Relaxed structures: Pm-3n Nb3Sn(110) on Fm-3m HfO2(110)

1 cell of Nb3Sn(110) on 2 of HfO2(110), with [001] along [001]; the film is strained by −4.8% and −4.8% in the plane and +5.1% along its normal. The learned potential PET-MAD placed the film on the substrate, for up to three pairs of terminations. DFT then relaxed up to 6 Å on each side of the interface, with the rest of the substrate held and the rest of the film rigid, and the same atoms of each slab alone.

The interface (22 Hf, 24 Nb, 44 O and 8 Sn atoms), relaxed in r2SCAN+rVV10:
98
Lattice="0 5.0379 0 -7.1247 0 0 0 0 48" pbc="T T F"
O -5.343 1.212 6.911
O -1.781 1.212 6.911
O -5.343 3.824 6.908
O -1.781 3.824 6.908
Hf -7.124 5.034 7.166
Hf -3.561 5.034 7.166
Hf -5.342 2.517 8.563
Hf -1.779 2.517 8.563
O -7.124 1.262 8.736
O -3.561 1.262 8.736
O -7.123 3.763 8.735
O -3.56 3.763 8.735
O -5.343 1.262 10.516
O -1.78 1.262 10.516
O -5.343 3.783 10.515
O -1.781 3.783 10.515
Hf -3.563 0 10.587
Hf -0.001 0 10.587
O -3.562 1.26 12.301
O 0 1.26 12.301
Hf -5.343 2.519 12.301
Hf -1.781 2.519 12.301
O -3.562 3.779 12.301
O 0 3.779 12.301
Hf -3.562 0 14.082
Hf 0 0 14.082
O -5.343 1.26 14.082
O -1.781 1.26 14.082
O -5.343 3.779 14.082
O -1.781 3.779 14.082
O -3.562 1.26 15.864
O 0 1.26 15.864
Hf -5.343 2.519 15.864
Hf -1.781 2.519 15.864
O -3.562 3.779 15.864
O 0 3.779 15.864
Hf -3.562 0 17.645
Hf 0 0 17.645
O -5.343 1.26 17.645
O -1.781 1.26 17.645
O -5.343 3.779 17.645
O -1.781 3.779 17.645
O -3.562 1.26 19.426
O 0 1.26 19.426
Hf -5.343 2.519 19.426
Hf -1.781 2.519 19.426
O -3.562 3.779 19.426
O 0 3.779 19.426
Hf -3.563 0.033 21.207
Hf 0 0.02 21.167
O -5.322 1.429 21.227
O -1.796 1.413 21.23
O -5.338 3.939 21.231
O -1.792 3.933 21.208
O -7.101 1.188 22.942
O -0.023 3.624 22.936
O -3.565 1.168 23.025
O -3.553 3.692 23.034
Hf -5.317 2.512 23.08
Hf -1.834 2.492 23.076
Hf -0.188 4.972 24.511
Hf -3.519 0.007 24.83
O -1.755 1.29 24.856
O -5.297 1.356 24.899
O -1.782 3.788 24.9
O -5.382 3.907 24.861
Nb -4.462 2.637 26.468
Nb -5.922 0.13 26.708
Nb -1.575 1.317 27.157
Nb -1.568 3.86 27.182
Nb -4.089 0.091 28.245
Nb -6.028 2.616 28.342
Sn -3.283 2.608 29.283
Sn -6.972 0.096 29.352
Nb -2.511 0.091 30.442
Nb -0.633 2.616 30.468
Nb -5.101 1.351 31.295
Nb -5.106 3.862 31.295
Nb -0.635 0.084 32.238
Nb -2.465 2.602 32.24
Sn -3.334 0.084 33.276
Sn -6.895 2.603 33.278
Nb -6.029 0.084 34.315
Nb -4.198 2.602 34.313
Nb -1.553 1.345 35.24
Nb -1.554 3.864 35.242
Nb -4.186 0.085 36.175
Nb -6.043 2.603 36.176
Sn -6.895 0.085 37.175
Sn -3.335 2.604 37.175
Nb -2.408 0.085 38.254
Nb -0.698 2.603 38.251
Nb -5.111 1.345 39.096
Nb -5.118 3.864 39.098
Nb -0.557 0.085 40.11
Nb -2.548 2.602 40.11
Sn -3.372 0.083 41.11
Sn -6.865 2.603 41.11

The strained slab of Pm-3n Nb3Sn(110) alone (24 Nb and 8 Sn atoms), relaxed in r2SCAN+rVV10:
32
Lattice="0 5.0379 0 -7.1247 0 0 0 0 28" pbc="T T F"
Nb -6.169 0.144 6.741
Nb -4 2.663 6.74
Nb -1.523 1.403 7.644
Nb -1.52 3.922 7.643
Nb -4.166 0.144 8.309
Nb -6.002 2.663 8.309
Sn -6.836 0.144 9.545
Sn -3.333 2.663 9.546
Nb -2.423 0.144 10.563
Nb -0.62 2.663 10.564
Nb -5.084 1.403 11.475
Nb -5.084 3.922 11.475
Nb -0.606 0.144 12.385
Nb -2.436 2.662 12.386
Sn -3.305 0.144 13.423
Sn -6.866 2.663 13.425
Nb -6 0.144 14.462
Nb -4.169 2.662 14.46
Nb -1.524 1.405 15.387
Nb -1.525 3.925 15.388
Nb -4.157 0.146 16.322
Nb -6.014 2.663 16.322
Sn -6.866 0.145 17.321
Sn -3.306 2.664 17.322
Nb -2.379 0.145 18.401
Nb -0.669 2.664 18.398
Nb -5.082 1.405 19.243
Nb -5.089 3.925 19.245
Nb -0.528 0.145 20.256
Nb -2.519 2.662 20.257
Sn -3.342 0.143 21.256
Sn -6.836 2.664 21.256

The interface (22 Hf, 24 Nb, 44 O and 8 Sn atoms), relaxed in r2SCAN+rVV10:
98
Lattice="0 5.0379 0 -7.1247 0 0 0 0 50.4" pbc="T T F"
O -5.343 1.212 7.607
O -1.781 1.212 7.607
O -5.343 3.824 7.604
O -1.781 3.824 7.604
Hf -7.124 5.034 7.862
Hf -3.561 5.034 7.862
Hf -5.342 2.517 9.259
Hf -1.779 2.517 9.259
O -7.124 1.262 9.431
O -3.561 1.262 9.431
O -7.123 3.763 9.43
O -3.56 3.763 9.43
O -5.343 1.262 11.211
O -1.78 1.262 11.211
O -5.343 3.783 11.211
O -1.781 3.783 11.211
Hf -3.563 0 11.283
Hf -0.001 0 11.283
O -3.562 1.26 12.997
O 0 1.26 12.997
Hf -5.343 2.519 12.997
Hf -1.781 2.519 12.997
O -3.562 3.779 12.997
O 0 3.779 12.997
Hf -3.562 0 14.778
Hf 0 0 14.778
O -5.343 1.26 14.778
O -1.781 1.26 14.778
O -5.343 3.779 14.778
O -1.781 3.779 14.778
O -3.562 1.26 16.559
O 0 1.26 16.559
Hf -5.343 2.519 16.559
Hf -1.781 2.519 16.559
O -3.562 3.779 16.559
O 0 3.779 16.559
Hf -3.562 0 18.34
Hf 0 0 18.34
O -5.343 1.26 18.34
O -1.781 1.26 18.34
O -5.343 3.779 18.34
O -1.781 3.779 18.34
O -3.562 1.26 20.121
O 0 1.26 20.121
Hf -5.343 2.519 20.121
Hf -1.781 2.519 20.121
O -3.562 3.779 20.121
O 0 3.779 20.121
O -1.757 3.956 21.734
O -5.328 1.309 21.788
Hf -0.042 0.004 21.885
Hf -3.529 5.021 21.913
O -5.416 3.836 21.994
O -1.774 1.377 22.086
O -3.454 3.568 23.543
Hf -5.371 2.468 23.573
O -6.677 0.879 23.839
O -3.824 1.054 23.823
O -0.224 3.434 23.862
Hf -1.9 2.27 24.005
O -1.695 0.548 25.058
O -5.314 3.45 25.343
Hf -3.627 4.688 25.41
Hf -6.879 4.762 25.513
O -2.399 3.103 25.878
O -5.224 0.74 26.224
Sn -1.674 0.925 27.515
Nb -2.42 3.448 28.077
Nb -4.628 0.848 28.195
Nb -7.112 2.278 29.343
Nb -7.098 4.723 29.319
Nb -4.495 3.486 29.918
Nb -2.716 1.012 30.129
Sn -5.332 0.979 31.186
Sn -1.859 3.513 31.158
Nb -0.932 0.977 32.206
Nb -6.243 3.501 32.199
Nb -3.592 2.246 33.122
Nb -3.588 4.77 33.117
Nb -6.233 0.997 34.032
Nb -0.939 3.514 34.034
Sn -1.808 0.996 35.07
Sn -5.369 3.515 35.072
Nb -4.503 0.996 36.109
Nb -2.672 3.514 36.107
Nb -0.027 2.258 37.035
Nb -0.028 4.777 37.036
Nb -2.655 0.998 37.991
Nb -4.514 3.516 37.971
Sn -1.814 3.517 38.944
Sn -5.374 0.997 38.959
Nb -0.911 0.997 40.095
Nb -6.298 3.517 40.052
Nb -3.599 2.272 40.873
Nb -3.606 4.765 40.873
Nb -6.153 0.998 41.83
Nb -1.003 3.522 41.796
Sn -5.372 3.516 42.929

The strained slab of Pm-3n Nb3Sn(110) alone (24 Nb and 8 Sn atoms), relaxed in r2SCAN+rVV10:
32
Lattice="0 5.0379 0 -7.1247 0 0 0 0 28.8" pbc="T T F"
Sn -1.75 1.508 6.526
Nb -2.463 4.027 7.607
Nb -4.525 1.517 7.668
Nb -0.041 0.259 8.571
Nb -0.039 2.766 8.568
Nb -4.497 4.033 9.292
Nb -2.689 1.511 9.399
Sn -5.359 1.513 10.494
Sn -1.821 4.03 10.501
Nb -6.219 4.032 11.545
Nb -0.938 1.512 11.554
Nb -3.589 0.255 12.431
Nb -3.59 2.77 12.431
Nb -6.23 1.513 13.359
Nb -0.936 4.031 13.361
Sn -1.804 1.513 14.397
Sn -5.366 4.032 14.399
Nb -4.5 1.513 15.436
Nb -2.669 4.031 15.434
Nb -0.025 0.255 16.363
Nb -0.024 2.774 16.362
Nb -2.652 1.514 17.318
Nb -4.511 4.032 17.298
Sn -5.371 1.514 18.286
Sn -1.811 4.033 18.271
Nb -0.907 1.514 19.422
Nb -6.295 4.033 19.379
Nb -3.603 0.243 20.2
Nb -3.596 2.789 20.2
Nb -1 4.038 21.123
Nb -6.15 1.514 21.157
Sn -5.368 4.033 22.256
